Relaxed structures from a DFT study of the reaction SiH4 → SiH3* + H* (dissociative adsorption) on bare TiN(100)

They can include metastable forms and reference structures, such as a clean host or a free molecule. Learned potentials proposed many of the starting structures, and made any amorphous part.

A slab (H4N52SiTi52), relaxed in r2SCAN+rVV10 with the first 52 atoms held:
109
Lattice="10.77 0 0 0 10.77 0 0 0 22.5" pbc="T T F"
N 0 0 6
Ti 2.071 0.414 6
N 4.142 0.828 6
Ti 6.213 1.243 6
N 8.285 1.657 6
Ti 10.356 2.071 6
N 1.657 2.485 6
Ti 3.728 2.9 6
N 5.799 3.314 6
Ti 7.87 3.728 6
N 9.941 4.142 6
Ti 1.243 4.557 6
N 3.314 4.971 6
Ti 5.385 5.385 6
N 7.456 5.799 6
Ti 9.527 6.213 6
N 0.828 6.628 6
Ti 2.9 7.042 6
N 4.971 7.456 6
Ti 7.042 7.87 6
N 9.113 8.285 6
Ti 0.414 8.699 6
N 2.485 9.113 6
Ti 4.557 9.527 6
N 6.628 9.941 6
Ti 8.699 10.356 6
Ti 0 0 8.112
N 2.071 0.414 8.112
Ti 4.142 0.828 8.112
N 6.213 1.243 8.112
Ti 8.285 1.657 8.112
N 10.356 2.071 8.112
Ti 1.657 2.485 8.112
N 3.728 2.9 8.112
Ti 5.799 3.314 8.112
N 7.87 3.728 8.112
Ti 9.941 4.142 8.112
N 1.243 4.557 8.112
Ti 3.314 4.971 8.112
N 5.385 5.385 8.112
Ti 7.456 5.799 8.112
N 9.527 6.213 8.112
Ti 0.828 6.628 8.112
N 2.9 7.042 8.112
Ti 4.971 7.456 8.112
N 7.042 7.87 8.112
Ti 9.113 8.285 8.112
N 0.414 8.699 8.112
Ti 2.485 9.113 8.112
N 4.557 9.527 8.112
Ti 6.628 9.941 8.112
N 8.699 10.356 8.112
N 0.001 0.001 10.241
Ti 2.079 0.417 10.234
N 4.143 0.828 10.235
Ti 6.204 1.25 10.238
N 8.283 1.657 10.242
Ti 10.356 2.071 10.223
N 1.659 2.486 10.242
Ti 3.739 2.893 10.248
N 5.8 3.313 10.233
Ti 7.86 3.726 10.236
N 9.94 4.142 10.241
Ti 1.245 4.557 10.225
N 3.315 4.97 10.242
Ti 5.386 5.374 10.235
N 7.455 5.798 10.243
Ti 9.526 6.213 10.226
N 0.829 6.628 10.24
Ti 2.9 7.044 10.225
N 4.971 7.456 10.243
Ti 7.041 7.867 10.224
N 9.112 8.285 10.241
Ti 0.415 8.7 10.226
N 2.486 9.115 10.243
Ti 4.555 9.538 10.234
N 6.627 9.942 10.243
Ti 8.697 10.355 10.225
Ti 0.001 -0.001 12.236
Ti 8.291 1.656 12.236
Ti 1.645 2.487 12.235
Ti 9.939 4.143 12.236
Ti 3.309 4.981 12.236
Ti 7.456 5.801 12.239
Ti 0.826 6.628 12.236
Ti 4.971 7.458 12.237
Ti 9.113 8.285 12.236
Ti 2.485 9.111 12.238
Ti 6.63 9.937 12.236
Ti 4.143 0.827 12.265
Ti 5.801 3.313 12.264
N 2.064 0.414 12.392
N 6.226 1.235 12.372
N 10.355 2.071 12.392
N 3.718 2.906 12.385
N 7.878 3.729 12.393
N 1.239 4.559 12.392
N 5.381 5.392 12.394
N 9.527 6.214 12.392
N 2.897 7.043 12.392
N 7.043 7.87 12.391
N 0.413 8.699 12.391
N 4.558 9.521 12.393
N 8.701 10.354 12.391
H 5.67 3.146 14.445
H 4.258 1.033 14.462
Si 4.558 2.366 15.075
H 3.336 3.185 15.223
H 5.082 2.028 16.427

A slab (H4N52SiTi52), relaxed in r2SCAN+rVV10 with the first 52 atoms held:
109
Lattice="10.77 0 0 0 10.77 0 0 0 22.5" pbc="T T F"
N 0 0 6
Ti 2.071 0.414 6
N 4.142 0.828 6
Ti 6.213 1.243 6
N 8.285 1.657 6
Ti 10.356 2.071 6
N 1.657 2.485 6
Ti 3.728 2.9 6
N 5.799 3.314 6
Ti 7.87 3.728 6
N 9.941 4.142 6
Ti 1.243 4.557 6
N 3.314 4.971 6
Ti 5.385 5.385 6
N 7.456 5.799 6
Ti 9.527 6.213 6
N 0.828 6.628 6
Ti 2.9 7.042 6
N 4.971 7.456 6
Ti 7.042 7.87 6
N 9.113 8.285 6
Ti 0.414 8.699 6
N 2.485 9.113 6
Ti 4.557 9.527 6
N 6.628 9.941 6
Ti 8.699 10.356 6
Ti 0 0 8.112
N 2.071 0.414 8.112
Ti 4.142 0.828 8.112
N 6.213 1.243 8.112
Ti 8.285 1.657 8.112
N 10.356 2.071 8.112
Ti 1.657 2.485 8.112
N 3.728 2.9 8.112
Ti 5.799 3.314 8.112
N 7.87 3.728 8.112
Ti 9.941 4.142 8.112
N 1.243 4.557 8.112
Ti 3.314 4.971 8.112
N 5.385 5.385 8.112
Ti 7.456 5.799 8.112
N 9.527 6.213 8.112
Ti 0.828 6.628 8.112
N 2.9 7.042 8.112
Ti 4.971 7.456 8.112
N 7.042 7.87 8.112
Ti 9.113 8.285 8.112
N 0.414 8.699 8.112
Ti 2.485 9.113 8.112
N 4.557 9.527 8.112
Ti 6.628 9.941 8.112
N 8.699 10.356 8.112
N 0 0.002 10.243
Ti 2.069 0.424 10.236
N 4.141 0.83 10.242
Ti 6.211 1.244 10.225
N 8.286 1.658 10.243
Ti 10.363 2.081 10.239
N 1.656 2.485 10.234
Ti 3.717 2.899 10.234
N 5.799 3.314 10.243
Ti 7.881 3.73 10.234
N 9.941 4.142 10.234
Ti 1.235 4.546 10.248
N 3.313 4.97 10.242
Ti 5.387 5.384 10.225
N 7.458 5.799 10.243
Ti 9.53 6.205 10.235
N 0.829 6.626 10.241
Ti 2.9 7.039 10.225
N 4.971 7.456 10.241
Ti 7.043 7.87 10.226
N 9.114 8.283 10.241
Ti 0.415 8.698 10.223
N 2.485 9.115 10.241
Ti 4.556 9.528 10.226
N 6.628 9.942 10.24
Ti 8.699 10.358 10.225
Ti 4.144 0.828 12.238
Ti 8.28 1.654 12.236
Ti 5.801 3.313 12.237
Ti 3.325 4.976 12.235
Ti 7.454 5.8 12.238
Ti 0.83 6.64 12.235
Ti 4.97 7.459 12.236
Ti 9.112 8.284 12.236
Ti 2.487 9.116 12.236
Ti 6.628 9.941 12.236
Ti 10.769 10.764 12.236
Ti 1.656 2.484 12.265
Ti 9.941 4.142 12.265
N 2.073 0.408 12.393
N 6.213 1.242 12.391
N 10.348 2.059 12.373
N 3.735 2.903 12.392
N 7.863 3.726 12.393
N 1.249 4.566 12.385
N 5.386 5.387 12.392
N 9.527 6.221 12.392
N 2.902 7.044 12.393
N 7.042 7.871 12.391
N 0.415 8.7 12.392
N 4.557 9.528 12.391
N 8.697 10.354 12.391
H 1.485 2.628 14.447
H 10.139 4.043 14.447
Si 0.701 3.745 15.063
H 1.519 4.967 15.209
H 0.357 3.231 16.418

A slab (H4N52SiTi52), relaxed in r2SCAN+rVV10 with the first 52 atoms held:
109
Lattice="10.77 0 0 0 10.77 0 0 0 22.5" pbc="T T F"
N 0 0 6
Ti 2.071 0.414 6
N 4.142 0.828 6
Ti 6.214 1.243 6
N 8.285 1.657 6
Ti 10.356 2.071 6
N 1.657 2.485 6
Ti 3.728 2.9 6
N 5.799 3.314 6
Ti 7.87 3.728 6
N 9.942 4.142 6
Ti 1.243 4.557 6
N 3.314 4.971 6
Ti 5.385 5.385 6
N 7.456 5.799 6
Ti 9.527 6.214 6
N 0.828 6.628 6
Ti 2.9 7.042 6
N 4.971 7.456 6
Ti 7.042 7.87 6
N 9.113 8.285 6
Ti 0.414 8.699 6
N 2.485 9.113 6
Ti 4.557 9.527 6
N 6.628 9.942 6
Ti 8.699 10.356 6
Ti 0 0 8.112
N 2.071 0.414 8.112
Ti 4.142 0.828 8.112
N 6.214 1.243 8.112
Ti 8.285 1.657 8.112
N 10.356 2.071 8.112
Ti 1.657 2.485 8.112
N 3.728 2.9 8.112
Ti 5.799 3.314 8.112
N 7.87 3.728 8.112
Ti 9.942 4.142 8.112
N 1.243 4.557 8.112
Ti 3.314 4.971 8.112
N 5.385 5.385 8.112
Ti 7.456 5.799 8.112
N 9.527 6.214 8.112
Ti 0.828 6.628 8.112
N 2.9 7.042 8.112
Ti 4.971 7.456 8.112
N 7.042 7.87 8.112
Ti 9.113 8.285 8.112
N 0.414 8.699 8.112
Ti 2.485 9.113 8.112
N 4.557 9.527 8.112
Ti 6.628 9.942 8.112
N 8.699 10.356 8.112
N 0 0.001 10.241
Ti 2.068 0.424 10.235
N 4.14 0.829 10.243
Ti 6.211 1.243 10.225
N 8.285 1.658 10.241
Ti 10.363 2.081 10.248
N 1.657 2.486 10.234
Ti 3.717 2.897 10.234
N 5.799 3.314 10.242
Ti 7.881 3.73 10.234
N 9.942 4.143 10.235
Ti 1.237 4.547 10.238
N 3.314 4.97 10.242
Ti 5.389 5.384 10.225
N 7.458 5.798 10.243
Ti 9.529 6.204 10.235
N 0.829 6.626 10.242
Ti 2.899 7.04 10.225
N 4.971 7.455 10.24
Ti 7.042 7.87 10.226
N 9.114 8.283 10.241
Ti 0.414 8.699 10.223
N 2.485 9.115 10.241
Ti 4.556 9.528 10.226
N 6.628 9.941 10.24
Ti 8.699 10.359 10.225
Ti 4.144 0.827 12.238
Ti 8.274 1.653 12.235
Ti 5.797 3.314 12.237
Ti 3.319 4.973 12.236
Ti 7.454 5.799 12.238
Ti 0.83 6.634 12.235
Ti 4.97 7.457 12.236
Ti 9.112 8.281 12.236
Ti 2.487 9.114 12.236
Ti 6.628 9.939 12.235
Ti 10.768 10.757 12.235
Ti 1.658 2.485 12.264
Ti 9.943 4.145 12.264
N 2.071 0.407 12.393
N 6.213 1.24 12.392
N 10.349 2.061 12.385
N 3.735 2.902 12.393
N 7.864 3.725 12.393
N 1.251 4.568 12.372
N 5.385 5.386 12.391
N 9.526 6.22 12.393
N 2.901 7.044 12.391
N 7.041 7.87 12.391
N 0.414 8.698 12.392
N 4.556 9.526 12.391
N 8.696 10.352 12.391
H 1.47 2.601 14.453
H 10.126 4.01 14.458
Si 0.143 2.899 15.079
H 10.098 1.675 15.227
H 0.492 3.417 16.43

A slab (H4N52SiTi52), relaxed in r2SCAN+rVV10 with the first 52 atoms held:
109
Lattice="10.77 0 0 0 10.77 0 0 0 22.5" pbc="T T F"
N 0 0 6
Ti 2.071 0.414 6
N 4.142 0.828 6
Ti 6.214 1.243 6
N 8.285 1.657 6
Ti 10.356 2.071 6
N 1.657 2.485 6
Ti 3.728 2.9 6
N 5.799 3.314 6
Ti 7.87 3.728 6
N 9.942 4.142 6
Ti 1.243 4.557 6
N 3.314 4.971 6
Ti 5.385 5.385 6
N 7.456 5.799 6
Ti 9.527 6.214 6
N 0.828 6.628 6
Ti 2.9 7.042 6
N 4.971 7.456 6
Ti 7.042 7.87 6
N 9.113 8.285 6
Ti 0.414 8.699 6
N 2.485 9.113 6
Ti 4.557 9.527 6
N 6.628 9.942 6
Ti 8.699 10.356 6
Ti 0 0 8.112
N 2.071 0.414 8.112
Ti 4.142 0.828 8.112
N 6.214 1.243 8.112
Ti 8.285 1.657 8.112
N 10.356 2.071 8.112
Ti 1.657 2.485 8.112
N 3.728 2.9 8.112
Ti 5.799 3.314 8.112
N 7.87 3.728 8.112
Ti 9.942 4.142 8.112
N 1.243 4.557 8.112
Ti 3.314 4.971 8.112
N 5.385 5.385 8.112
Ti 7.456 5.799 8.112
N 9.527 6.214 8.112
Ti 0.828 6.628 8.112
N 2.9 7.042 8.112
Ti 4.971 7.456 8.112
N 7.042 7.87 8.112
Ti 9.113 8.285 8.112
N 0.414 8.699 8.112
Ti 2.485 9.113 8.112
N 4.557 9.527 8.112
Ti 6.628 9.942 8.112
N 8.699 10.356 8.112
N 10.768 0.005 10.246
Ti 2.063 0.446 10.229
N 4.139 0.83 10.245
Ti 6.206 1.246 10.228
N 8.288 1.663 10.246
Ti 10.381 2.092 10.241
N 1.653 2.488 10.239
Ti 3.693 2.896 10.226
N 5.794 3.314 10.247
Ti 7.881 3.752 10.233
Ti 1.23 4.525 10.24
N 3.314 4.968 10.246
Ti 5.408 5.386 10.231
N 7.459 5.797 10.25
Ti 9.509 6.2 10.235
N 0.828 6.621 10.247
Ti 2.906 7.034 10.222
N 4.973 7.454 10.246
Ti 7.046 7.851 10.232
N 9.115 8.284 10.244
Ti 0.417 8.702 10.227
N 2.485 9.117 10.242
Ti 4.556 9.526 10.23
N 6.628 9.939 10.241
Ti 8.699 10.356 10.221
N 9.941 4.143 10.251
Ti 0.001 0.005 12.244
Ti 4.138 0.83 12.244
Ti 8.279 1.649 12.234
Ti 5.797 3.311 12.238
Ti 3.31 4.966 12.244
Ti 0.837 6.635 12.234
Ti 4.971 7.453 12.246
Ti 9.117 8.292 12.24
Ti 2.486 9.108 12.233
Ti 6.627 9.943 12.235
N 7.854 3.693 12.317
Ti 9.932 4.151 12.326
N 9.554 6.244 12.317
N 2.073 0.403 12.358
N 6.208 1.241 12.387
N 10.344 2.064 12.37
N 3.736 2.902 12.356
N 1.244 4.57 12.369
N 5.379 5.381 12.385
Ti 7.452 5.802 12.387
N 2.902 7.042 12.385
N 7.042 7.877 12.386
N 0.418 8.704 12.386
N 4.555 9.527 12.386
N 8.697 10.357 12.383
Ti 1.652 2.487 12.472
H 1.7 2.457 14.219
H 9.678 4.319 14.354
Si 8.421 5.156 14.75
H 7.796 4.138 15.661
H 9.12 6.123 15.663
